Relaxed point defects in MgBeSe2 (I-42d)

Each is one defect in a periodic cell, named by the atoms that it adds and removes. Nearby atoms may have rearranged, and its site needn't be the most stable one. Unless it was free, the lattice is the bulk crystal's, which may come from another functional.

Se in place of one Mg atom (Be12Mg11Se25, charge -3, atomic moments summing to 0.7 μB), loosely relaxed in r2SCAN+rVV10:
48
Lattice="2.8162 -8.4486 -5.3304 2.8162 8.4486 -5.3304 8.4486 -2.8162 5.3304" pbc="T T T"
Mg 5.513 -2.498 -8.281
Se 4.34 -4.365 -6.737
Se 7.114 -1.113 -6.704
Se 4.273 1.158 -6.683
Be 5.711 -5.576 -5.401
Be 5.711 -0.003 -5.379
Mg 8.516 -2.759 -5.347
Se 13.531 -3.324 -4.542
Se 4.629 -6.983 -4.121
Se 10.223 -1.323 -4.094
Se 6.911 -4.199 -4.038
Se 4.551 -1.412 -4.048
Se 6.863 1.396 -4.004
Se 4.449 4.236 -4.038
Se 11.348 -4.724 -3.414
Be 11.926 -2.623 -3.277
Mg 2.897 -5.728 -2.805
Mg 2.786 -0.035 -2.755
Be 5.679 -8.347 -2.741
Mg 8.707 -5.53 -2.698
Be 5.685 -2.863 -2.723
Be 5.642 2.835 -2.744
Mg 8.531 -0.039 -2.627
Mg 8.531 5.768 -2.418
Se 4.227 1.666 -1.457
Se 7.09 -7.151 -1.42
Se 4.284 -4.039 -1.392
Se 1.571 -1.709 -1.404
Se 7.027 -1.698 -1.356
Se 7.009 3.968 -1.366
Se 9.924 -9.377 -1.312
Se 9.866 1.681 -1.268
Se 9.631 -3.929 -0.963
Be 8.487 -8.292 -0.107
Mg 11.264 -5.596 -0.06
Be 2.844 -2.872 -0.081
Mg 5.432 -0.15 -0.145
Mg 5.706 -5.595 0.011
Mg 11.259 -0.048 -0.009
Be 8.232 2.677 0.012
Be 8.283 -2.823 0.223
Se 7.095 1.134 1.156
Se 9.639 -7.017 1.354
Se 3.972 -1.502 1.381
Se 9.564 -1.359 1.376
Se 7.186 -4.211 1.552
Be 8.544 -5.61 2.736
Be 8.434 0.097 2.659

Se in place of one Be atom (Be11Mg12Se25, charge +4), loosely relaxed in r2SCAN+rVV10:
48
Lattice="2.8162 -8.4486 -5.3304 2.8162 8.4486 -5.3304 8.4486 -2.8162 5.3304" pbc="T T T"
Mg 5.609 -2.966 -8.273
Se 7.685 -1.478 -7.367
Se 4.235 1.12 -6.783
Se 4.248 -4.376 -6.683
Mg 8.656 -2.92 -5.359
Be 5.503 5.501 -5.379
Be 5.63 -5.462 -5.342
Se 5.617 -0.143 -5.281
Se 4.511 -6.94 -4.089
Se 12.402 -4.25 -4.076
Se 4.468 3.998 -4.134
Se 6.784 -4.027 -4.046
Se 10.179 -1.41 -3.972
Se 4.254 -1.398 -3.758
Se 6.821 1.389 -3.843
Be 5.776 -8.043 -2.759
Be 11.185 -3.002 -2.761
Mg 2.929 -5.531 -2.741
Mg 8.418 -5.493 -2.686
Be 11.252 2.788 -2.655
Be 5.691 -2.803 -2.568
Be 5.504 2.819 -2.592
Mg 8.559 5.565 -2.566
Mg 8.498 -0.195 -2.516
Mg 2.6 0.178 -2.459
Se 9.83 1.619 -1.366
Se 7.092 3.827 -1.419
Se 9.866 -9.559 -1.323
Se 7.106 -7.202 -1.306
Se 4.238 -3.931 -1.311
Se 9.824 -3.897 -1.299
Se 1.366 -1.704 -1.292
Se 6.921 -1.641 -1.161
Se 4.18 1.714 -1.243
Mg 11.138 -5.672 -0.08
Mg 11.245 -11.236 0.005
Be 8.499 -8.442 0.003
Mg 5.693 -5.566 -0.007
Mg 11.141 -0.077 -0.033
Be 8.443 2.728 -0.016
Be 8.413 -2.803 0.074
Mg 5.651 0.164 0.086
Se 9.591 -7.063 1.379
Se 7.328 -4.246 1.365
Se 9.523 -1.368 1.363
Se 7.285 1.485 1.418
Se 3.735 -1.635 1.53
Be 8.433 0.067 2.7

Se in place of one Be atom (Be11Mg12Se25, charge +3, atomic moments summing to 0.7 μB), relaxed in r2SCAN+rVV10:
48
Lattice="2.8162 -8.4486 -5.3304 2.8162 8.4486 -5.3304 8.4486 -2.8162 5.3304" pbc="T T T"
Mg 5.522 -2.92 -8.126
Se 7.181 -1.27 -6.887
Se 4.137 1.258 -6.886
Se 4.226 -4.474 -6.646
Be 5.639 -5.595 -5.33
Mg 8.521 -2.918 -5.31
Se 5.61 -0.029 -5.336
Be 5.599 5.635 -5.315
Se 4.504 -7.036 -4.052
Se 12.392 -4.241 -4.063
Se 6.786 -4.193 -3.993
Se 10.127 -1.415 -4.018
Se 4.486 4.182 -4.018
Se 4.312 -1.534 -3.766
Se 6.909 1.526 -3.817
Be 5.731 -8.306 -2.76
Mg 2.938 -5.522 -2.807
Be 11.172 -2.955 -2.777
Mg 8.463 -5.623 -2.681
Be 5.737 -2.884 -2.56
Be 5.522 2.873 -2.575
Mg 8.528 -0.117 -2.543
Mg 2.689 0.119 -2.509
Se 7.087 3.919 -1.388
Se 9.862 -9.58 -1.341
Se 7.05 -7.282 -1.333
Se 9.851 -3.951 -1.328
Se 4.211 -3.943 -1.313
Se 1.391 -1.695 -1.309
Se 7.02 -1.664 -1.259
Se 4.234 1.676 -1.27
Se 9.854 1.668 -1.347
Mg 11.163 -5.699 -0.072
Mg 5.739 -5.548 -0.053
Be 8.466 -8.458 -0.035
Be 8.462 -2.813 0.026
Mg 11.204 0.036 0.034
Be 8.43 2.756 -0.016
Mg 5.625 0.008 0.077
Se 9.556 -7.064 1.345
Se 9.597 -1.395 1.334
Se 7.342 -4.213 1.352
Se 3.922 -1.452 1.386
Se 7.305 1.408 1.351
Be 8.448 -5.634 2.662
Mg 5.683 -2.811 2.669
Be 8.447 0.011 2.67
Mg 8.426 -2.807 5.308

Mg in place of one Se atom (Be12Mg13Se23, charge +2), relaxed in r2SCAN+rVV10:
48
Lattice="2.8162 -8.4486 -5.3304 2.8162 8.4486 -5.3304 8.4486 -2.8162 5.3304" pbc="T T T"
Mg 5.602 -2.753 -8.153
Be 8.68 -0.551 -7.506
Se 4.147 -4.364 -6.783
Se 4.248 1.118 -6.677
Se 6.976 -1.315 -6.52
Be 5.858 -5.124 -5.831
Be 5.544 5.602 -5.359
Be 5.583 -0.002 -5.269
Mg 8.344 2.844 -5.268
Mg 2.839 -8.271 -5.206
Mg 8.486 -2.908 -5.176
Se 12.385 -4.15 -4.057
Se 6.665 -4.348 -3.964
Se 4.425 -1.405 -3.97
Se 10.116 -1.372 -3.984
Se 6.745 1.378 -3.951
Se 4.462 4.201 -4.004
Mg 5.456 -7.014 -3.945
Mg 2.797 -5.732 -2.794
Be 11.26 -2.809 -2.669
Mg 2.702 -0.016 -2.709
Be 5.638 2.834 -2.685
Mg 8.507 -5.675 -2.643
Be 5.511 -2.817 -2.639
Mg 8.44 0.001 -2.632
Be 11.233 2.85 -2.636
Se 6.933 -7.291 -1.351
Se 4.131 -4.016 -1.366
Se 9.814 -3.944 -1.366
Se 6.988 -1.706 -1.376
Se 9.856 -9.533 -1.344
Se 1.344 -1.59 -1.254
Se 4.133 1.647 -1.316
Se 9.85 1.68 -1.334
Se 7.006 3.984 -1.342
Mg 11.269 -0.013 -0.054
Be 8.475 -8.433 0.031
Mg 11.218 -5.573 -0.004
Be 8.397 -2.825 -0.027
Mg 5.682 -0.015 -0.034
Be 8.455 2.844 -0.045
Se 9.588 -7.008 1.329
Se 7.274 -4.234 1.311
Se 3.91 -1.368 1.334
Se 9.564 -1.398 1.268
Se 7.286 1.426 1.279
Be 8.422 -0.008 2.575
Mg 5.678 -2.825 2.698

Mg in place of one Se atom (Be12Mg13Se23, charge +4), relaxed in r2SCAN+rVV10:
48
Lattice="2.8162 -8.4486 -5.3304 2.8162 8.4486 -5.3304 8.4486 -2.8162 5.3304" pbc="T T T"
Mg 5.577 -2.799 -8.102
Mg 5.279 3.149 -7.712
Be 8.64 -0.468 -7.529
Se 4.088 -4.427 -6.736
Se 4.27 1.15 -6.664
Se 6.957 -1.268 -6.563
Be 5.804 -5.201 -5.82
Be 5.51 5.639 -5.351
Be 5.611 0.019 -5.26
Be 11.247 -0.042 -5.3
Mg 8.427 -2.893 -5.208
Mg 2.862 -2.798 -5.218
Mg 8.334 2.853 -5.232
Mg 7.031 -7.051 -4.022
Se 6.661 -4.429 -3.959
Se 12.247 -4.287 -3.953
Se 10.112 -1.418 -4.006
Se 4.447 4.219 -4.023
Se 4.49 -1.385 -3.92
Se 6.749 1.383 -3.934
Mg 2.659 -0.015 -2.771
Be 5.556 -2.829 -2.65
Mg 8.506 0.017 -2.695
Be 11.146 2.829 -2.667
Be 5.642 2.864 -2.714
Be 11.274 -2.758 -2.647
Mg 8.655 -5.478 -2.361
Se 7.18 -1.842 -1.512
Se 9.77 -9.565 -1.352
Se 1.36 -1.666 -1.364
Se 4.123 1.621 -1.366
Se 6.966 4.014 -1.365
Se 6.936 -7.245 -1.344
Se 4.205 -3.903 -1.27
Se 9.788 1.687 -1.29
Se 9.999 -3.856 -1.16
Mg 5.806 -0.183 -0.395
Mg 10.807 5.305 -0.33
Mg 11.197 -0.022 -0.007
Be 8.302 2.813 -0.032
Be 8.434 -2.829 0.051
Se 9.484 -6.972 1.269
Se 7.221 -4.185 1.345
Se 9.489 -1.342 1.32
Se 3.848 -1.226 1.255
Se 7.025 1.39 1.285
Mg 5.527 -2.757 2.593
Be 8.31 -0.015 2.608

Mg in place of one Se atom (Be12Mg13Se23, charge -2), loosely relaxed in r2SCAN+rVV10:
48
Lattice="2.8162 -8.4486 -5.3304 2.8162 8.4486 -5.3304 8.4486 -2.8162 5.3304" pbc="T T T"
Mg 5.584 -2.856 -8.083
Mg 6.053 2.302 -8.001
Se 4.123 1.058 -6.682
Se 4.3 -4.545 -6.64
Se 6.932 -1.264 -6.591
Be 7.681 0.796 -6.501
Mg 8.524 -2.809 -5.378
Be 5.469 -0.093 -5.356
Be 5.941 -5.709 -5.312
Be 11.408 -0.029 -5.206
Mg 2.88 -8.145 -5.048
Se 6.872 1.353 -4.184
Se 4.472 4.261 -4.153
Se 12.38 -4.263 -4.067
Se 6.817 -4.034 -4.011
Se 10.162 -1.472 -3.984
Se 4.342 -1.371 -3.979
Mg 5.484 -7.572 -3.656
Be 5.703 2.885 -2.907
Mg 8.197 -5.782 -2.819
Be 11.206 -2.969 -2.657
Be 5.589 -2.698 -2.687
Mg 8.458 -0.04 -2.733
Mg 2.724 0.076 -2.639
Se 4.36 1.749 -1.6
Se 4.113 -3.852 -1.5
Se 7.069 3.998 -1.471
Se 9.857 -9.585 -1.386
Se 9.746 -4.117 -1.384
Se 9.824 1.659 -1.406
Se 6.997 -1.579 -1.327
Se 1.262 -1.528 -1.323
Se 7.088 -7.379 -1.119
Mg 5.592 -5.433 -0.259
Be 2.762 -2.719 -0.165
Be 8.416 -2.836 -0.075
Mg 11.254 -0.014 -0.101
Be 8.424 2.817 -0.069
Mg 11.228 -5.736 -0.001
Mg 5.497 0.125 0.009
Se 3.9 -1.434 1.223
Se 7.268 -4.228 1.265
Se 9.564 -1.382 1.252
Se 7.284 1.436 1.304
Se 9.729 -7.145 1.491
Be 8.47 -5.636 2.62
Mg 5.643 -2.731 2.556
Be 8.46 0.024 2.652

Mg in place of one Se atom (Be12Mg13Se23, charge -4), loosely relaxed in r2SCAN+rVV10:
48
Lattice="2.8162 -8.4486 -5.3304 2.8162 8.4486 -5.3304 8.4486 -2.8162 5.3304" pbc="T T T"
Mg 5.937 2.289 -8.111
Mg 5.892 -2.82 -7.823
Se 7.035 -0.77 -6.727
Se 4.081 1.075 -6.658
Se 4.093 -4.412 -6.632
Be 6.3 -4.551 -6.061
Mg 8.177 -2.865 -5.717
Be 5.554 5.536 -5.421
Mg 3.07 -8.301 -5.25
Be 5.517 0.034 -5.29
Be 11.344 -0.198 -5.158
Mg 5.306 -6.672 -4.644
Se 4.481 4.143 -4.129
Se 12.547 -4.309 -3.977
Se 10.012 -1.635 -4.034
Se 6.812 1.4 -4.011
Se 6.714 -4.071 -3.878
Se 4.31 -1.263 -3.834
Mg 8.126 -5.865 -2.792
Be 5.807 2.954 -2.769
Be 11.205 -3.014 -2.682
Mg 8.355 -0.18 -2.704
Be 11.23 2.568 -2.681
Be 5.816 -7.992 -2.59
Be 5.516 -2.709 -2.578
Mg 2.546 0.223 -2.078
Se 4.384 1.962 -1.46
Se 9.716 -4.106 -1.36
Se 4.159 -4.039 -1.388
Se 1.248 -1.867 -1.369
Se 9.757 1.496 -1.358
Se 9.822 -9.683 -1.35
Se 7.202 3.978 -1.336
Se 6.867 -1.574 -1.152
Se 7.204 -7.365 -1.006
Mg 5.602 -5.661 -0.098
Be 8.383 -2.858 -0.007
Mg 11.206 -0.083 0.017
Be 8.51 2.773 0.028
Mg 11.162 -5.628 0.15
Mg 5.204 0.215 0.282
Se 7.301 -4.346 1.309
Se 3.846 -1.616 1.409
Se 9.545 -1.457 1.387
Se 7.265 1.414 1.351
Se 9.685 -7.269 1.486
Mg 5.69 -2.857 2.585
Be 8.38 -0.019 2.694

Mg in place of one Se atom (Be12Mg13Se23, charge +3, atomic moments summing to 0.3 μB), relaxed in r2SCAN+rVV10:
48
Lattice="2.8162 -8.4486 -5.3304 2.8162 8.4486 -5.3304 8.4486 -2.8162 5.3304" pbc="T T T"
Mg 5.59 -2.769 -8.135
Mg 5.494 2.913 -7.969
Be 8.666 -0.569 -7.456
Se 4.123 -4.378 -6.768
Se 4.273 1.125 -6.697
Se 6.959 -1.327 -6.505
Be 5.841 -5.111 -5.84
Mg 13.96 -2.808 -5.381
Be 5.59 0.004 -5.262
Be 11.282 -0.005 -5.306
Be 5.525 5.604 -5.341
Mg 8.469 -2.922 -5.159
Mg 8.34 2.844 -5.243
Mg 5.911 -7.089 -4.011
Se 12.354 -4.185 -4.033
Se 4.436 -1.4 -3.965
Se 10.113 -1.374 -3.999
Se 4.452 4.196 -3.995
Se 6.638 -4.388 -3.947
Se 6.734 1.38 -3.939
Be 11.262 -2.785 -2.68
Mg 2.7 -0.017 -2.726
Be 11.201 2.848 -2.658
Be 5.652 2.852 -2.686
Mg 8.557 -5.641 -2.6
Be 5.516 -2.804 -2.638
Mg 8.454 0.01 -2.645
Mg 8.459 5.629 -2.643
Se 9.841 -9.527 -1.357
Se 6.91 -7.274 -1.372
Se 7.027 -1.726 -1.409
Se 4.16 -3.966 -1.314
Se 9.844 -3.91 -1.348
Se 1.358 -1.624 -1.295
Se 4.11 1.628 -1.28
Se 9.847 1.682 -1.332
Se 6.995 3.987 -1.333
Mg 5.742 -0.055 -0.077
Mg 11.255 -0.021 -0.052
Mg 11.233 -5.554 -0.002
Be 8.404 -2.822 -0.02
Be 8.434 2.824 -0.046
Se 9.553 -6.978 1.285
Se 7.259 -4.212 1.316
Se 9.558 -1.395 1.274
Se 3.875 -1.321 1.334
Se 7.263 1.418 1.282
Be 8.42 -0.005 2.565

Mg in place of one Se atom (Be12Mg13Se23, charge +1, atomic moments summing to 0.4 μB), relaxed in r2SCAN+rVV10:
48
Lattice="2.8162 -8.4486 -5.3304 2.8162 8.4486 -5.3304 8.4486 -2.8162 5.3304" pbc="T T T"
Mg 5.591 0.169 -10.46
Mg 5.605 -2.823 -8.1
Mg 5.575 2.657 -8.123
Be 8.631 -0.536 -7.531
Se 4.192 -4.416 -6.729
Se 4.204 1.111 -6.634
Se 6.963 -1.326 -6.522
Be 5.81 -5.39 -5.645
Mg 8.369 2.868 -5.353
Be 5.535 5.629 -5.396
Be 5.587 -0.003 -5.273
Mg 8.5 -2.905 -5.209
Se 6.753 -4.265 -3.966
Se 12.367 -4.203 -4.007
Se 4.433 -1.396 -3.966
Se 10.128 -1.38 -3.98
Se 6.815 1.385 -4.029
Se 4.487 4.221 -4.041
Mg 5.249 -7.079 -3.941
Be 5.702 2.835 -2.759
Mg 8.477 -5.644 -2.664
Be 5.564 -2.816 -2.669
Mg 2.752 0.038 -2.678
Be 11.242 -2.833 -2.642
Mg 8.442 -0.002 -2.641
Be 11.225 2.867 -2.637
Se 4.282 1.708 -1.456
Se 6.942 -7.307 -1.382
Se 4.12 -3.997 -1.413
Se 7.046 4.005 -1.377
Se 9.845 -9.54 -1.326
Se 9.812 -3.963 -1.328
Se 6.985 -1.679 -1.347
Se 1.33 -1.543 -1.265
Se 9.848 1.682 -1.328
Mg 5.655 0.052 -0.063
Be 8.467 -8.423 0.035
Mg 11.252 -5.606 -0.003
Be 8.404 -2.806 -0.014
Mg 11.253 -0.005 -0.022
Be 8.44 2.843 -0.036
Se 9.582 -7.002 1.342
Se 7.262 -4.225 1.299
Se 9.554 -1.387 1.302
Se 3.892 -1.331 1.304
Se 7.282 1.429 1.301
Be 8.433 0.016 2.631
Mg 5.672 -2.785 2.663

Mg in place of one Se atom (Be12Mg13Se23, charge -1, atomic moments summing to 0.3 μB), loosely relaxed in r2SCAN+rVV10:
48
Lattice="2.8162 -8.4486 -5.3304 2.8162 8.4486 -5.3304 8.4486 -2.8162 5.3304" pbc="T T T"
Mg 5.599 -2.793 -8.116
Mg 6.014 2.385 -7.922
Se 4.251 -4.487 -6.735
Se 4.136 1.074 -6.667
Se 6.96 -1.275 -6.562
Be 7.657 0.808 -6.476
Be 5.665 -5.727 -5.465
Be 5.477 -0.106 -5.351
Mg 8.452 -2.901 -5.3
Be 11.38 -0.022 -5.237
Mg 2.899 -8.145 -5.149
Se 6.867 1.364 -4.176
Se 12.385 -4.213 -4.091
Se 4.492 4.28 -4.122
Se 6.733 -4.289 -4.007
Se 10.137 -1.474 -4.014
Se 4.385 -1.412 -3.974
Mg 5.367 -7.59 -3.624
Be 5.669 2.885 -2.846
Mg 8.387 -5.692 -2.664
Be 11.235 -2.915 -2.676
Be 5.595 -2.799 -2.712
Mg 2.733 0.048 -2.67
Mg 8.489 -0.016 -2.748
Se 4.308 1.712 -1.534
Se 7.046 3.999 -1.453
Se 9.862 -9.56 -1.388
Se 4.118 -3.84 -1.441
Se 7.068 -1.671 -1.425
Se 9.828 1.669 -1.391
Se 9.831 -4.066 -1.335
Se 1.285 -1.539 -1.32
Se 7.082 -7.341 -1.18
Mg 5.617 -5.415 -0.206
Be 8.445 -2.832 -0.054
Be 2.786 -2.68 -0.117
Mg 5.628 0.007 -0.143
Mg 11.269 0.012 -0.081
Be 8.418 2.837 -0.073
Mg 11.247 -5.744 0.029
Se 3.954 -1.332 1.21
Se 7.289 -4.209 1.293
Se 9.572 -1.371 1.251
Se 7.243 1.427 1.262
Se 9.721 -7.161 1.483
Be 8.473 -5.64 2.64
Mg 5.623 -2.723 2.586
Be 8.429 0.031 2.603

Mg in place of one Se atom (Be12Mg13Se23, charge -3, atomic moments summing to 0.3 μB), relaxed in r2SCAN+rVV10:
48
Lattice="2.8162 -8.4486 -5.3304 2.8162 8.4486 -5.3304 8.4486 -2.8162 5.3304" pbc="T T T"
Mg 5.767 2.44 -8.155
Mg 5.853 -2.819 -7.813
Se 7.065 -0.734 -6.861
Se 4.061 1.105 -6.667
Se 4.078 -4.456 -6.631
Be 6.275 -4.562 -6.072
Mg 8.12 -2.842 -5.724
Be 5.575 0.065 -5.385
Be 5.571 5.532 -5.39
Mg 3.033 -8.265 -5.084
Be 11.314 -0.157 -5.147
Mg 5.309 -6.569 -4.474
Se 4.464 4.151 -4.102
Se 12.501 -4.304 -3.952
Se 9.981 -1.607 -4.042
Se 6.79 1.402 -4.019
Se 6.711 -4.153 -3.863
Se 4.382 -1.323 -3.942
Be 6.063 -8.239 -2.758
Mg 8.23 -5.829 -2.729
Be 11.174 -2.979 -2.685
Mg 8.372 -0.127 -2.696
Be 5.717 2.89 -2.728
Be 5.534 -2.746 -2.591
Be 11.241 2.682 -2.631
Mg 8.531 5.52 -2.616
Mg 2.681 0.079 -2.422
Se 4.154 -4.046 -1.382
Se 4.261 1.848 -1.422
Se 9.834 -9.697 -1.28
Se 9.714 -4.071 -1.344
Se 1.308 -1.741 -1.293
Se 9.77 1.563 -1.341
Se 7.109 3.928 -1.294
Se 6.873 -1.571 -1.195
Se 7.194 -7.38 -1.059
Mg 5.613 -5.666 -0.078
Be 8.356 -2.842 -0.012
Mg 11.191 -0.046 0.013
Mg 11.158 -5.646 0.094
Be 8.479 2.781 0.054
Mg 5.267 0.18 0.285
Se 7.296 -4.326 1.325
Se 3.964 -1.673 1.416
Se 9.531 -1.45 1.366
Se 7.273 1.382 1.368
Se 9.632 -7.173 1.486
Be 8.367 -0.058 2.722

Mg in place of one Se atom (Be12Mg13Se23, charge -5, atomic moments summing to 0.3 μB), loosely relaxed in r2SCAN+rVV10:
48
Lattice="2.8162 -8.4486 -5.3304 2.8162 8.4486 -5.3304 8.4486 -2.8162 5.3304" pbc="T T T"
Mg 6.118 2.284 -7.976
Mg 5.918 -2.852 -7.804
Se 7.05 -0.798 -6.682
Se 4.107 1.067 -6.675
Se 4.08 -4.436 -6.628
Be 6.263 -4.585 -6.028
Mg 8.181 -2.893 -5.702
Be 5.527 0.041 -5.292
Mg 3.01 -8.27 -5.149
Be 11.43 -0.243 -5.126
Mg 5.434 -6.871 -4.566
Se 4.49 4.163 -4.159
Se 12.54 -4.359 -3.95
Se 10.065 -1.678 -4.027
Se 6.794 1.414 -3.991
Se 6.728 -4.045 -3.874
Se 4.297 -1.253 -3.883
Mg 7.927 -6.062 -2.846
Mg 8.417 -0.142 -2.794
Be 5.782 2.944 -2.767
Be 11.222 2.615 -2.724
Be 11.207 -3.056 -2.649
Be 5.525 -2.645 -2.615
Mg 2.591 0.169 -2.191
Be 5.527 -7.513 -2.149
Se 4.117 -3.862 -1.451
Se 4.345 1.935 -1.464
Se 9.838 -9.725 -1.372
Se 9.702 -4.152 -1.37
Se 1.174 -1.779 -1.365
Se 9.774 1.506 -1.374
Se 7.194 3.972 -1.347
Se 6.945 -1.551 -1.226
Se 7.249 -7.35 -0.802
Mg 5.457 -5.654 -0.273
Be 2.734 -2.832 -0.134
Be 8.39 -2.889 -0.035
Mg 11.231 -0.085 -0.011
Be 8.506 2.756 0.029
Mg 11.139 -5.659 0.139
Mg 5.333 0.141 0.199
Se 7.241 -4.348 1.241
Se 3.876 -1.619 1.302
Se 9.557 -1.457 1.355
Se 7.274 1.401 1.36
Se 9.746 -7.294 1.545
Mg 5.656 -2.86 2.53
Be 8.394 -0.036 2.687

Be in place of one Se atom (Be13Mg12Se23, charge +2), relaxed in r2SCAN+rVV10:
48
Lattice="2.8162 -8.4486 -5.3304 2.8162 8.4486 -5.3304 8.4486 -2.8162 5.3304" pbc="T T T"
Mg 5.6 -2.875 -8.028
Be 8.442 -0.135 -7.963
Se 4.281 1.163 -6.765
Se 4.159 -4.497 -6.655
Se 6.988 -1.159 -6.701
Mg 8.483 -2.786 -5.414
Be 5.597 0.009 -5.351
Be 5.52 -5.609 -5.342
Be 5.556 5.557 -5.335
Be 11.445 -0.15 -5.159
Mg 8.361 2.828 -5.177
Se 12.383 -4.251 -3.998
Se 6.744 -4.248 -4.008
Se 4.466 -1.412 -4.024
Se 10.08 -1.398 -4.006
Se 6.714 1.362 -3.95
Se 4.456 4.17 -4.008
Mg 2.918 -5.8 -2.957
Be 5.575 -5.886 -2.926
Mg 8.584 -5.594 -2.729
Be 5.596 -2.774 -2.666
Be 11.27 -2.813 -2.671
Mg 2.808 0.003 -2.707
Be 11.232 2.78 -2.666
Mg 8.375 5.619 -2.705
Mg 8.407 -0.01 -2.629
Be 5.557 2.784 -2.63
Se 6.847 -7.118 -1.538
Se 4.238 -4.107 -1.457
Se 9.826 -9.605 -1.359
Se 1.442 -1.714 -1.381
Se 9.847 -3.929 -1.341
Se 6.996 -1.692 -1.326
Se 4.113 1.657 -1.268
Se 9.849 1.652 -1.344
Se 7.008 3.939 -1.341
Mg 11.125 5.45 -0.184
Mg 11.278 -0.039 -0.072
Mg 11.242 -5.598 -0.028
Be 8.415 -2.82 -0.002
Mg 5.602 0.003 -0.033
Be 8.439 2.787 -0.027
Se 9.609 -7.045 1.301
Se 7.285 -4.229 1.347
Se 3.89 -1.405 1.262
Se 9.595 -1.419 1.301
Se 7.303 1.363 1.292
Be 8.459 -0.021 2.622

Be in place of one Se atom (Be13Mg12Se23, charge -2), loosely relaxed in r2SCAN+rVV10:
48
Lattice="2.8162 -8.4486 -5.3304 2.8162 8.4486 -5.3304 8.4486 -2.8162 5.3304" pbc="T T T"
Mg 5.62 -2.76 -7.999
Be 8.212 0.249 -7.633
Se 4.226 -4.44 -6.667
Se 4.282 1.114 -6.683
Se 7.007 -1.226 -6.475
Mg 2.864 2.809 -5.421
Be 5.623 -5.766 -5.301
Mg 2.793 -2.858 -5.253
Be 5.557 -0.037 -5.255
Mg 2.906 -8.3 -5.225
Mg 8.489 -2.853 -5.239
Be 11.386 -0.04 -5.237
Be 5.022 -7.467 -4.218
Se 4.457 4.285 -4.06
Se 6.771 -4.172 -3.96
Se 12.389 -4.237 -4.047
Se 6.798 1.428 -4.028
Se 4.381 -1.36 -3.888
Se 10.154 -1.443 -3.928
Mg 3.424 -6.275 -2.904
Be 5.681 2.904 -2.772
Mg 8.413 -0.028 -2.688
Mg 8.325 -5.669 -2.637
Be 11.29 -2.885 -2.624
Be 5.588 -2.805 -2.626
Mg 2.728 0.115 -2.517
Se 4.3 1.821 -1.46
Se 9.832 -9.597 -1.423
Se 4.169 -4.012 -1.377
Se 1.289 -1.673 -1.41
Se 9.815 1.646 -1.372
Se 7.072 4.086 -1.435
Se 9.827 -4.01 -1.303
Se 6.976 -1.616 -1.271
Se 7.124 -7.343 -1.139
Mg 5.626 -5.613 -0.06
Be 2.715 -2.778 -0.125
Be 8.424 2.862 -0.057
Be 8.432 -2.808 0.005
Mg 5.514 0.132 -0.025
Se 3.643 -1.105 1.218
Se 7.258 -4.207 1.319
Se 9.597 -1.349 1.297
Se 7.235 1.475 1.301
Se 9.747 -7.192 1.456
Mg 5.517 -2.621 2.487
Be 8.46 -5.714 2.597
Be 8.433 0.07 2.651

Be in place of one Se atom (Be13Mg12Se23, charge -4), loosely relaxed in r2SCAN+rVV10:
48
Lattice="2.8162 -8.4486 -5.3304 2.8162 8.4486 -5.3304 8.4486 -2.8162 5.3304" pbc="T T T"
Be 7.854 -0.315 -8.349
Mg 5.622 -2.816 -8.088
Se 4.207 -4.394 -6.694
Se 4.276 1.182 -6.678
Mg 7.949 1.938 -6.629
Se 6.962 -1.308 -6.543
Mg 8.549 -2.853 -5.308
Be 5.584 -0.029 -5.28
Be 5.506 -5.674 -5.24
Mg 2.871 -2.795 -5.243
Mg 3.188 -8.282 -4.997
Mg 7.125 -7.638 -4.266
Se 6.897 1.417 -4.172
Se 12.402 -4.22 -4.061
Se 4.468 4.168 -4.07
Se 10.175 -1.386 -3.97
Se 6.886 -4.158 -3.922
Se 4.474 -1.366 -3.88
Be 4.77 -6.982 -3.812
Mg 3.002 -5.709 -2.991
Be 5.705 2.785 -2.777
Be 11.343 -2.814 -2.659
Mg 8.382 -0.021 -2.663
Mg 8.577 -5.473 -2.494
Be 5.716 -2.784 -2.522
Mg 2.815 0.075 -2.522
Se 4.247 -3.991 -1.35
Se 4.299 1.77 -1.396
Se 7.093 3.961 -1.391
Se 10.013 -9.712 -1.275
Se 7.46 -7.38 -1.334
Se 1.387 -1.657 -1.318
Se 9.832 1.656 -1.342
Se 9.981 -3.862 -1.218
Se 7.024 -1.567 -1.21
Be 2.844 -2.878 -0.073
Mg 11.249 -0.038 -0.057
Be 8.4 -2.77 0.048
Be 8.373 2.767 0.023
Be 8.676 -8.478 0.051
Se 7.303 -4.305 1.214
Se 7.148 1.412 1.325
Se 9.66 -7.009 1.421
Se 3.901 -1.657 1.43
Se 9.605 -1.358 1.372
Be 8.434 -5.559 2.632
Mg 5.792 -2.861 2.601
Be 8.386 0.06 2.68
